Relaxed surfaces of Y9LiW4O24 (P-1)

Miller indices refer to the conventional cell with roughly a = 6.8 Å, b = 11.6 Å, c = 7.5 Å, alpha = 90.0°, beta = 106.3°, gamma = 115.3°. A slab's termination, or an adsorbate's site, needn't be the most stable one. Unless it was free, the lattice is the bulk crystal's, which may come from another functional.

A (01-1) slab (2 Li, 48 O, 8 W and 18 Y atoms), relaxed in r2SCAN with the first 36 atoms held:
76
Lattice="6.7745 0 0 0.2515 11.8551 0 0 0 27.2681" pbc="T T F"
O 2.468 0.338 11.22
O 5.89 2.329 11.22
O 5.908 6.389 11.218
O 2.686 8.269 11.269
W 4.375 7.444 11.36
O 3.333 5.673 11.62
Y 1.839 10.356 11.91
Y 4.508 0.74 11.967
Li 1.416 2.445 12.07
Y 5.099 4.15 12.173
Y 1.245 6.389 12.231
O 6.525 11.073 12.52
W 5.484 9.301 12.781
O 3.717 2.561 12.921
O 0.365 4.552 12.921
O 0.398 8.476 12.871
O 3.951 10.356 12.923
O 4.531 7.639 13.325
O 0.759 1.413 13.944
O 4.888 0.524 14.43
O 1.715 6.496 14.445
O 1.599 10.516 14.396
O 4.776 4.672 14.466
W 6.861 11.639 14.537
O 5.806 9.811 14.769
Y 4.018 2.646 15.037
Y 0.177 4.88 15.091
Y 3.881 6.631 15.217
Y 0.81 8.383 15.343
Y 3.745 10.617 15.397
O 1.956 3.452 15.666
W 0.901 1.624 15.897
O 2.623 0.884 16.004
O 6.163 2.746 16.039
O 6.048 6.767 15.99
O 2.986 8.591 15.969
O 2.791 4.87 7.713
O 3.372 2.135 8.052
O 0.21 4.013 8.081
O 6.853 8.085 8.255
O 3.668 9.922 8.322
W 1.901 3.212 8.388
O 0.873 1.502 8.537
Y 6.234 6.099 8.896
Y 5.805 10.022 8.919
Y 2.186 8.433 8.951
Y 2.572 0.045 9.076
Y 5.632 2.218 9.117
O 4.068 6.929 9.329
O 4.821 0.203 9.578
W 3.039 5.105 9.614
O 4.751 4.366 9.71
O 1.236 10.268 9.7
O 1.49 6.229 9.798
O 2.069 3.487 10.269
O 5.322 9.105 10.804
O 7.02 11.848 16.477
O 3.168 5.628 17.086
O 3.817 2.958 17.427
O 4.116 10.675 17.434
O 0.551 4.801 17.535
O 0.72 8.588 17.496
W 2.23 3.948 17.709
O 1.212 2.177 17.925
Y 6.452 6.889 18.223
Y 2.708 9.124 18.282
Y 3.18 0.593 18.399
Y 5.813 3.014 18.448
Li 6.95 11.629 18.64
O 4.397 7.533 18.685
O 5.221 1.141 19.046
W 3.357 5.848 18.983
O 2.006 11.026 19.08
O 5.05 5.069 19.299
O 1.925 6.891 19.425
O 2.46 4.13 19.601

A (001) slab (2 Li, 48 O, 8 W and 18 Y atoms), relaxed in r2SCAN with the first 34 atoms held:
76
Lattice="6.7745 0 0 -1.8451 10.4742 0 0 0 30.4987" pbc="T T F"
O 0.877 2.771 12.504
Y 5.59 3.793 12.523
O 3.333 8.046 12.474
Y 1.245 8.985 12.532
O 6.376 0.167 12.655
O 2.074 5.435 12.656
Y 2.656 1.975 13.821
Y 5.099 7.161 13.831
O 4.831 2.517 14.196
O -0.884 5.133 14.163
O 0.365 7.931 14.187
O 1.715 10.401 14.237
Y 5.726 0.499 14.773
Li 1.416 5.736 14.773
O 1.118 1.071 15.309
O 2.468 3.541 15.359
O 3.717 6.339 15.384
O 4.776 8.955 15.35
Y 4.508 4.311 15.716
Y 0.177 9.497 15.725
O 5.076 0.831 16.892
O 0.759 6.037 16.891
Y 1.587 2.487 17.015
Y 4.018 7.679 17.024
O 1.956 8.701 17.042
O -0.501 3.426 17.072
O 2.435 0.434 17.757
O 3.699 3.095 17.825
O 4.888 5.618 17.814
O -0.611 8.361 17.764
W 5.233 2.167 18.345
W -0.165 5.091 18.345
W 0.901 7.379 18.325
W 2.278 10.303 18.325
Li 3.98 4.553 8.344
O 4.469 2.68 8.455
O 5.737 5.286 8.471
Y -0.359 3.351 8.866
O 2.78 5.054 9.745
O -1.452 10.333 9.742
O 1.576 2.436 9.914
O 4.081 7.677 9.959
Y 3.721 1.54 10.074
Y -0.716 6.623 10.103
O 5.798 2.145 10.743
O 0.186 4.607 10.748
O 1.376 7.316 10.711
O 2.653 9.991 10.709
W 4.33 9.314 11.131
W 0.563 1.114 11.223
W 2.944 6.469 11.155
W 1.938 4.118 11.251
O 4.683 5.798 11.717
O 2.255 0.596 11.8
O 3.451 3.103 11.752
O -0.888 8.41 11.755
O 2.627 6.882 18.827
O 3.811 9.376 18.842
O 1.349 4.095 18.916
O 0.168 1.543 18.95
O 1.236 9.057 19.606
Y -0.836 9.957 19.58
O 5.562 3.752 19.656
O 4.286 1.155 19.778
O 0.008 6.419 19.772
Y 3.437 4.859 19.885
Y 0.623 2.824 20.848
Y 3.014 8.227 20.941
O 2.678 3.332 21.293
O 5.004 9.013 21.256
O 1.523 0.829 21.413
O 3.379 6.272 21.377
Y 3.709 1.492 21.831
O 5.864 1.989 22.255
O 2.702 9.963 22.467
Y 6.605 0.033 22.691

A (-111) slab (2 Li, 48 O, 8 W and 18 Y atoms), relaxed in r2SCAN with the first 28 atoms held:
76
Lattice="8.5802 0 0 -0.2121 10.6334 0 0 0 26.8463" pbc="T T F"
W 5.019 8.217 11.408
O 3.586 9.769 11.602
O 4.674 4.911 11.837
O 0.306 10.35 11.894
Y 1.25 1.874 12.014
O 1.982 4.031 12.133
O 6.195 9.47 12.19
O 7.283 4.612 12.425
W 5.85 6.164 12.62
Y 0.688 5.829 12.986
O 4.425 7.433 13.11
Y 4.779 0.443 13.207
O 5.618 2.629 13.19
O 1.16 7.974 13.156
O 2.943 1.72 13.569
Y 8.058 9.208 13.631
O 8.387 2.285 13.678
O 7.168 7.009 13.656
Y 3.543 3.906 13.782
W 6.94 3.545 14.167
O 5.513 5.038 14.388
O 6.673 0.248 14.57
O 2.186 5.454 14.566
Li 2.991 7.815 14.784
O 8.1 4.749 14.998
O 3.795 10.176 15.001
O 0.468 10.592 15.18
W 7.834 1.452 15.4
O 2.087 1.627 7.489
Y 0.883 10.153 7.843
O 4.77 1.056 8.159
O 8.102 0.757 8.251
Y 0.045 2.869 8.6
W 3.328 2.269 8.713
O 1.928 3.8 8.956
O 2.649 9.742 9.068
O 7.309 4.371 9.223
O 4.431 3.632 9.294
O 0.091 9.022 9.408
O 5.387 9.396 9.7
W 4.214 0.142 9.804
Li 7.916 6.068 9.897
O 2.695 1.497 10.333
Y 7.278 10.548 10.263
Y 2.812 5.151 10.394
O 3.667 7.338 10.483
O 8.109 2.113 10.62
Y 6.213 3.376 10.746
O 1.05 6.384 10.848
O 5.388 1.192 10.902
O 6.461 6.94 10.938
Y 1.613 8.563 10.99
Y 2.598 1.07 15.752
O 6.384 2.719 15.928
Y 6.593 6.354 15.932
O 7.429 8.53 15.906
O 3.248 3.267 15.996
O 4.811 7.589 16.182
O 0.605 2.382 16.294
Y 1.372 4.583 16.317
O 1.56 8.141 16.417
Y 5.378 9.719 16.433
W 0.085 9.517 16.96
O 7.482 0.297 17.087
Y 4.857 3.21 17.333
O 8.364 6.074 17.468
O 1.497 10.559 17.638
O 4.189 1.104 17.69
O 5.457 5.252 17.686
O 2.313 5.825 17.853
W 0.951 7.389 18.035
Y 4.144 6.934 18.079
O 4.702 9.062 18.462
O 8.173 8.67 18.649
Y 3.13 10.215 18.979
O 2.239 8.058 19.241
